Relaxed structures from a DFT study of these cases:
- Ti on In's site with added H near the interface of amorphous Al2O3 on bixbyite In2O3(001)
- Ti on In's site near the interface of amorphous Al2O3 on bixbyite In2O3(001)

They can include metastable forms and reference structures, such as a clean host or a free molecule. Learned potentials proposed many of the starting structures, and made any amorphous part.

A periodic cell (Al44HIn47O138Ti, charge +1, net moment 1 μB), relaxed in HSE06:
231
Lattice="10.1571 0 0 0 10.1571 0 0 0 26.5713" pbc="T T T"
O 9.589 3.232 0.002
O 6.445 3.998 0.179
O 1.951 4.504 0.276
O 3.871 9.497 0.367
In 2.682 7.79 0.955
In 7.871 2.696 1.124
In 0.083 4.96 1.088
In 7.61 7.765 1.148
In 0.212 9.847 1.078
In 2.711 2.795 1.248
In 5.293 0.583 1.251
In 5.354 5.441 1.273
O 9.312 1.248 2.112
O 6.313 9.102 2.138
O 1.192 6.436 2.152
O 4.19 4.055 2.254
O 4.004 6.802 2.336
O 1.711 9.177 2.423
O 8.74 4.138 2.493
O 6.795 6.353 2.534
O 9.072 8.672 2.482
O 3.663 1.35 2.561
O 6.496 1.739 2.639
O 1.373 3.633 2.696
In 7.822 0.131 3.327
In 2.648 5.252 3.318
In 0.477 7.766 3.648
In 9.974 2.681 3.686
In 5.518 7.773 3.666
In 4.911 2.688 3.767
In 2.658 0.165 3.992
In 7.79 5.232 4.062
O 6.434 3.692 4.838
O 9.107 6.812 4.815
O 4.005 8.736 4.762
O 8.739 1.279 4.878
O 1.341 1.709 4.851
O 3.65 4.146 4.927
O 1.726 6.362 4.891
O 6.788 9.199 4.862
O 6.319 6.447 5.241
O 1.249 9.118 5.212
O 4.09 1.346 5.288
O 9.2 4.04 5.275
In 0.145 0.498 6.218
In 2.679 2.713 6.228
In 7.764 2.7 6.224
In 5.213 4.912 6.237
In 0.154 5.595 6.222
In 2.669 7.789 6.207
In 7.752 7.786 6.203
In 5.222 9.973 6.199
O 6.326 1.368 7.186
O 1.261 4.059 7.241
O 4.095 6.453 7.2
O 9.179 9.126 7.184
O 3.64 9.213 7.548
O 1.701 1.296 7.597
O 9.095 1.731 7.648
O 6.784 4.127 7.572
O 8.732 6.378 7.571
O 1.332 6.83 7.649
O 6.406 8.756 7.623
O 4.007 3.683 7.694
In 7.743 0.161 8.381
In 2.676 5.27 8.418
In 0.472 2.706 8.746
In 4.862 7.806 8.744
In 5.555 2.711 8.766
In 9.947 7.788 8.764
In 2.675 0.174 9.097
In 7.768 5.255 9.083
O 6.775 1.274 9.926
O 3.996 1.751 9.942
O 9.152 3.696 9.901
O 6.413 6.833 9.851
O 1.316 8.783 9.893
O 8.721 9.222 9.937
O 1.644 4.234 10.032
O 3.63 6.396 9.953
O 6.383 4.072 10.32
O 4.075 9.162 10.318
O 1.234 1.397 10.357
O 9.215 6.39 10.362
In 7.796 2.672 11.205
Ti 0.233 4.923 11.168
In 5.176 0.541 11.322
In 5.216 5.612 11.263
In 2.669 7.821 11.288
In 7.72 7.826 11.267
In 0.118 10.022 11.3
In 2.643 2.687 11.358
H 8.007 5.123 12.033
O 4.08 4.048 12.146
O 6.281 9.151 12.236
O 1.204 6.406 12.303
O 9.171 1.474 12.404
O 8.649 4.484 12.411
O 6.425 1.845 12.61
O 6.828 6.336 12.588
O 9.084 8.831 12.633
O 1.226 3.698 12.685
O 4.026 6.873 12.676
O 1.672 9.19 12.654
O 3.603 1.316 12.846
In 7.647 0.158 13.447
In 2.697 5.276 13.372
In 4.911 2.733 13.848
In 0.384 7.744 13.762
In 5.508 7.746 13.928
In 10.086 2.66 13.967
In 2.582 0.022 14.285
In 7.851 5.356 14.283
O 3.787 4.221 14.783
O 8.911 7.028 14.862
O 6.977 8.953 14.878
O 4.182 9.04 14.982
O 1.094 1.354 15.09
O 6.723 3.575 15.093
O 8.696 1.133 15.202
O 5.819 1.234 15.173
O 9.373 4.169 15.229
O 2.121 6.251 15.236
O 6.066 6.127 15.255
O 1.101 8.867 15.426
Al 7.255 1.995 15.791
Al 8.006 8.104 15.967
Al 0.014 0.137 16.111
Al 4.804 0.126 16.082
O 3.366 1.144 16.25
Al 6.006 4.725 16.281
Al 3.034 4.894 16.269
O 1.583 3.816 16.376
Al 0.05 4.736 16.691
Al 1.645 7.254 16.668
Al 1.947 2.056 16.752
O 9.145 9.064 16.939
O 4.607 4.067 17.109
O 0.083 6.459 17.164
O 7.47 4.86 17.377
O 7.076 7.586 17.354
O 0.661 1.046 17.537
O 7.291 2.052 17.55
O 2.824 6.08 17.624
O 5.597 9.881 17.573
O 1.453 8.458 18.021
O 9.758 3.898 18.275
Al 7.993 3.449 18.42
Al 7.61 6.306 18.401
Al 9.86 8.142 18.386
O 2.449 2.772 18.456
Al 4.169 3.189 18.572
Al 5.859 8.276 18.581
Al 6.504 0.801 18.725
O 4.14 7.968 18.944
Al 0.766 0.701 19.289
Al 1.091 3.588 19.34
Al 2.608 8.699 19.339
O 5.003 1.796 19.373
Al 3.326 6.191 19.391
O 6.224 6.582 19.389
O 8.914 6.947 19.45
O 6.819 9.397 19.601
O 9.743 9.538 19.614
O 6.932 3.908 19.716
O 4.285 4.557 19.657
O 2.464 0.25 19.757
O 7.712 1.444 20.03
O 0.301 2.197 20.161
O 1.866 4.898 20.209
O 2.124 7.327 20.309
Al 5.949 5.323 20.602
Al 8.237 9.836 20.666
Al 3.942 1.009 20.785
Al 6.503 2.571 20.924
O 4.3 6.26 21.211
Al 8.578 6.786 21.265
Al 3.715 4.239 21.425
O 3.111 2.479 21.506
Al 9.281 2.272 21.575
Al 1.675 6.163 21.641
O 5.546 1.234 21.738
O 7.319 5.68 21.733
O 5.466 3.949 21.789
O 7.906 8.375 21.801
O 3.75 9.504 21.781
O 9.187 0.541 22.015
O 10.066 6.121 22.003
O 7.773 2.953 22.106
Al 3.998 7.718 22.195
O 0.161 3.397 22.5
O 2.494 4.678 22.657
Al 1.838 2.867 22.815
O 2.415 7.351 22.869
O 1.506 0.983 22.951
Al 6.957 4.245 23.093
Al 2.95 0.005 23.212
Al 6.95 8.312 23.346
Al 0.019 0.091 23.41
Al 9.983 4.963 23.406
Al 5.74 1.203 23.485
O 5.234 7.74 23.486
O 0.131 8.589 23.967
O 6.911 10.038 23.985
O 4.12 0.935 24.131
O 6.175 2.744 24.175
O 8.452 4.699 24.167
O 6.144 5.399 24.182
O 7.965 7.413 24.445
Al 1.775 7.713 24.547
O 1.655 3.173 24.595
O 0.882 5.883 24.563
O 2.514 9.361 24.665
O 9.501 1.071 24.785
Al 4.843 6.361 24.901
Al 2.332 4.879 25.173
Al 7.514 5.838 25.247
O 4.112 4.597 25.293
Al 7.936 0.366 25.382
Al 9.468 7.803 25.408
O 3.151 6.824 25.471
Al 0.476 2.272 25.582
Al 5.27 3.281 25.584
Al 3.234 0.489 25.759
O 6.038 6.728 26.3
O 0.893 8.094 26.341
O 8.628 9.169 26.326
O 4.22 2.019 26.444
O 1.595 1.189 26.538
O 6.955 1.172 26.535
O 8.803 6.363 26.547

A periodic cell (Al44HIn47O138Ti), relaxed in HSE06:
231
Lattice="10.1571 0 0 0 10.1571 0 0 0 26.5713" pbc="T T T"
O 6.456 4.01 0.153
O 1.952 4.496 0.259
O 3.879 9.492 0.346
In 2.683 7.789 0.955
In 7.874 2.696 1.118
In 0.092 4.954 1.095
In 7.622 7.763 1.149
In 0.215 9.846 1.075
In 5.296 0.578 1.245
In 2.718 2.795 1.244
In 5.367 5.442 1.276
O 9.314 1.249 2.092
O 1.2 6.439 2.139
O 6.321 9.101 2.121
O 4.199 4.051 2.239
O 4.013 6.799 2.319
O 1.719 9.177 2.4
O 3.669 1.349 2.54
O 8.743 4.137 2.482
O 6.809 6.351 2.523
O 9.082 8.669 2.47
O 6.502 1.74 2.619
O 1.374 3.642 2.676
In 7.827 0.132 3.322
In 2.659 5.253 3.318
In 0.484 7.763 3.648
In 9.983 2.682 3.681
In 5.528 7.773 3.662
In 4.918 2.686 3.762
In 2.666 0.169 3.981
In 7.802 5.23 4.063
O 4.011 8.742 4.736
O 1.352 1.716 4.834
O 6.443 3.691 4.824
O 9.118 6.807 4.82
O 6.797 9.198 4.848
O 8.748 1.278 4.864
O 3.656 4.146 4.92
O 1.733 6.357 4.883
O 6.333 6.444 5.229
O 1.256 9.118 5.189
O 4.098 1.351 5.272
O 9.217 4.036 5.271
In 0.153 0.496 6.202
In 2.688 2.713 6.23
In 7.763 2.691 6.212
In 5.221 4.915 6.23
In 0.169 5.588 6.227
In 2.688 7.798 6.191
In 7.764 7.783 6.2
In 5.232 9.977 6.189
O 6.327 1.364 7.188
O 4.116 6.462 7.189
O 9.192 9.129 7.173
O 1.267 4.061 7.288
O 3.661 9.217 7.533
O 1.698 1.292 7.579
O 9.081 1.732 7.648
O 6.79 4.119 7.564
O 8.764 6.377 7.612
O 1.359 6.842 7.634
O 6.428 8.746 7.611
O 4.004 3.691 7.701
In 7.748 0.147 8.384
In 2.695 5.295 8.412
In 0.45 2.688 8.73
In 4.898 7.803 8.732
In 9.991 7.817 8.734
In 5.552 2.699 8.76
In 2.697 0.185 9.074
In 7.774 5.231 9.067
O 6.785 1.252 9.938
O 6.474 6.812 9.859
O 1.339 8.803 9.897
O 8.733 9.173 9.939
O 3.99 1.762 9.958
O 9.204 3.723 9.964
O 3.67 6.391 9.954
O 1.582 4.408 10.124
O 1.224 1.436 10.349
O 6.415 4.053 10.329
O 4.106 9.16 10.302
O 9.366 6.349 10.43
In 7.802 2.64 11.21
Ti 0.22 4.978 11.188
In 5.179 0.536 11.323
In 5.233 5.589 11.261
In 2.704 7.836 11.267
In 7.704 7.839 11.288
In 0.122 10.022 11.296
In 2.632 2.669 11.383
H 8.031 5.101 12.04
O 4.064 4.04 12.152
O 1.15 6.358 12.29
O 6.258 9.133 12.27
O 9.171 1.462 12.428
O 8.706 4.492 12.414
O 6.422 1.838 12.632
O 6.841 6.311 12.597
O 9.075 8.826 12.647
O 1.167 3.718 12.657
O 4.014 6.867 12.686
O 1.669 9.146 12.667
O 3.58 1.311 12.876
In 2.698 5.277 13.36
In 7.641 0.151 13.459
In 0.366 7.74 13.768
In 4.902 2.729 13.855
In 5.489 7.752 13.944
In 10.067 2.658 13.98
In 2.567 0.012 14.289
In 7.844 5.362 14.293
O 3.761 4.219 14.786
O 8.902 7.03 14.892
O 6.961 8.96 14.901
O 4.158 9.033 15.022
O 1.089 1.359 15.109
O 6.719 3.576 15.11
O 8.689 1.128 15.233
O 5.8 1.238 15.201
O 9.363 4.177 15.246
O 2.086 6.253 15.223
O 6.048 6.129 15.268
O 1.089 8.865 15.444
Al 7.243 1.992 15.802
Al 7.995 8.113 15.982
Al 4.785 0.13 16.104
Al 10.155 0.143 16.124
O 3.358 1.149 16.294
Al 5.995 4.726 16.288
Al 3.019 4.902 16.266
O 1.572 3.824 16.398
Al 0.043 4.75 16.701
Al 1.635 7.277 16.655
Al 1.933 2.058 16.761
O 9.136 9.066 16.959
O 4.594 4.069 17.111
O 0.083 6.471 17.184
O 7.458 4.867 17.387
O 7.064 7.59 17.366
O 0.644 1.052 17.551
O 7.282 2.054 17.563
O 2.822 6.098 17.611
O 5.587 9.881 17.591
O 1.45 8.468 18.026
O 9.745 3.907 18.285
Al 7.984 3.455 18.421
Al 7.601 6.311 18.408
Al 9.861 8.134 18.392
O 2.438 2.771 18.468
Al 4.157 3.186 18.568
Al 5.851 8.279 18.59
Al 6.5 0.802 18.733
O 4.134 7.968 18.954
Al 0.759 0.698 19.295
Al 1.079 3.588 19.341
Al 2.603 8.702 19.344
O 4.998 1.799 19.377
Al 3.311 6.19 19.384
O 6.216 6.585 19.398
O 8.906 6.946 19.457
O 6.813 9.397 19.611
O 9.741 9.532 19.625
O 6.923 3.907 19.718
O 4.274 4.557 19.652
O 2.458 0.253 19.762
O 7.708 1.442 20.037
O 0.293 2.195 20.163
O 1.855 4.905 20.198
O 2.112 7.327 20.306
Al 5.941 5.322 20.603
Al 8.233 9.832 20.671
Al 3.937 1.01 20.784
Al 6.493 2.571 20.924
O 4.29 6.256 21.211
Al 8.571 6.784 21.268
Al 3.709 4.241 21.42
O 3.105 2.482 21.501
Al 9.27 2.268 21.573
Al 1.668 6.164 21.64
O 5.54 1.232 21.737
O 7.314 5.675 21.729
O 5.457 3.947 21.785
O 7.901 8.372 21.802
O 3.746 9.501 21.774
O 9.181 0.54 22.017
O 10.059 6.117 22
O 7.765 2.952 22.103
Al 3.992 7.716 22.194
O 0.152 3.395 22.492
O 2.483 4.678 22.643
Al 1.83 2.865 22.806
O 1.503 0.98 22.935
O 2.407 7.354 22.862
Al 6.953 4.242 23.093
Al 2.945 0.002 23.205
Al 6.946 8.309 23.348
Al 0.018 0.089 23.407
Al 9.977 4.957 23.405
Al 5.738 1.2 23.485
O 5.23 7.743 23.478
O 0.124 8.585 23.954
O 6.911 10.037 23.979
O 4.116 0.932 24.12
O 6.17 2.745 24.164
O 8.445 4.694 24.163
O 6.14 5.402 24.168
O 7.962 7.404 24.436
Al 1.77 7.712 24.547
O 1.652 3.171 24.58
O 0.879 5.878 24.55
O 2.508 9.362 24.656
O 9.503 1.073 24.776
Al 4.84 6.353 24.897
Al 2.332 4.88 25.163
O 4.11 4.589 25.268
Al 7.504 5.831 25.252
Al 7.94 0.366 25.377
Al 9.463 7.797 25.401
O 3.148 6.814 25.453
Al 0.48 2.273 25.578
Al 5.271 3.28 25.579
Al 3.234 0.49 25.753
O 6.034 6.724 26.287
O 0.896 8.082 26.319
O 8.63 9.168 26.312
O 4.223 2.019 26.428
O 1.601 1.188 26.521
O 6.952 1.181 26.514
O 8.803 6.361 26.536
O 9.588 3.236 26.559
